Relaxed point defects in ZnTeO4 (P2/c)

Each is one defect in a periodic cell, named by the atoms that it adds and removes. Nearby atoms may have rearranged, and its site needn't be the most stable one. Unless it was free, the lattice is the bulk crystal's, which may come from another functional.

Te in place of one O atom (O63Te17Zn16, charge +3, atomic moments summing to 0.9 μB), loosely relaxed in r2SCAN:
96
Lattice="9.6068 0 -5.3329 0 11.3215 0 -0.415 5.6607 10.0757" pbc="T T T"
Zn 9.466 11.775 -4.059
O 8.419 4.602 -3.321
O 8.011 2.167 -3.167
O 8.346 10.507 -3.161
O 8.16 7.842 -3.111
O 6.102 9.027 -2.395
O 5.983 3.38 -2.345
O 5.961 6.327 -2.292
O 5.896 0.684 -2.23
Zn 4.816 4.899 -1.461
Te 7.097 7.55 -1.487
Te 7.077 1.843 -1.423
Zn 9.442 4.897 -1.402
Zn 4.779 10.371 -1.42
Te 2.434 7.555 -1.345
O 8.326 11.999 -0.759
O 8.268 6.343 -0.723
O 3.868 3.356 -0.561
O 8.065 3.399 -0.611
O 8.084 9.036 -0.572
O 3.658 11.922 -0.619
O 3.52 6.28 -0.525
O 3.432 9.016 -0.414
O 6.023 7.889 0.119
O 6.067 2.18 0.19
O 1.32 7.911 0.238
O 5.863 4.972 0.277
O 5.83 10.587 0.251
O 0.766 4.95 0.412
O 1.158 10.599 0.359
Te 2.951 3.826 0.999
Te 7.03 3.763 1.035
Zn 9.329 6.589 0.966
Te 7.014 9.416 1.03
Zn 4.75 6.655 1.1
Zn 4.702 12.116 1.087
Te 0.162 3.33 1.22
Zn -0.041 6.723 1.204
Te 2.323 9.386 1.17
O 8.167 10.668 1.73
O 8.205 4.975 1.783
O 3.472 10.627 1.901
O 3.753 5.105 1.995
O 8.017 7.939 1.962
O 8.013 13.596 1.962
O 3.283 7.9 2.095
O 3.356 13.561 2.138
O 5.906 3.416 2.625
O 5.917 9.056 2.635
O 1.201 9.074 2.749
O 5.786 6.312 2.797
O 5.7 11.996 2.796
O 0.975 6.365 2.908
O 0.969 12.119 2.871
O 1.042 3.512 2.976
Te 6.896 7.552 3.521
Te 6.858 13.236 3.525
Zn 4.451 10.475 3.595
Zn 4.624 4.804 3.729
Te 2.173 7.556 3.699
Te 2.176 13.249 3.703
Zn -0.157 10.359 3.827
O 8.191 6.483 4.299
O 8.028 12.057 4.315
O 3.343 6.339 4.446
O 3.322 12.019 4.436
O 7.707 9.133 4.529
O 7.855 14.747 4.48
O 3.151 9.077 4.599
O 3.154 14.757 4.578
O 5.645 7.87 5.084
O 5.744 13.583 5.132
O 1.063 7.933 5.278
O 5.513 10.693 5.296
O 1.123 13.571 5.33
O 5.655 5.001 5.363
O 0.905 10.661 5.436
O 0.932 4.993 5.534
Te 6.41 9.329 6.077
Zn 4.357 12.256 6.131
Te 6.752 15.015 6.067
Zn 4.359 6.484 6.168
Te 2.064 9.443 6.206
Zn -0.233 12.265 6.24
Te 2.101 15.075 6.225
O 3.293 10.615 6.93
O 3.321 16.238 6.974
O 3.037 7.854 7.068
O 3.109 13.559 7.14
O 1.019 9.14 7.816
O 1.047 14.721 7.834
O 0.831 6.252 7.896
O 0.832 12.054 7.93
Zn -0.357 10.649 8.648
Te 2.03 7.442 8.663
Zn -0.329 16.016 8.746
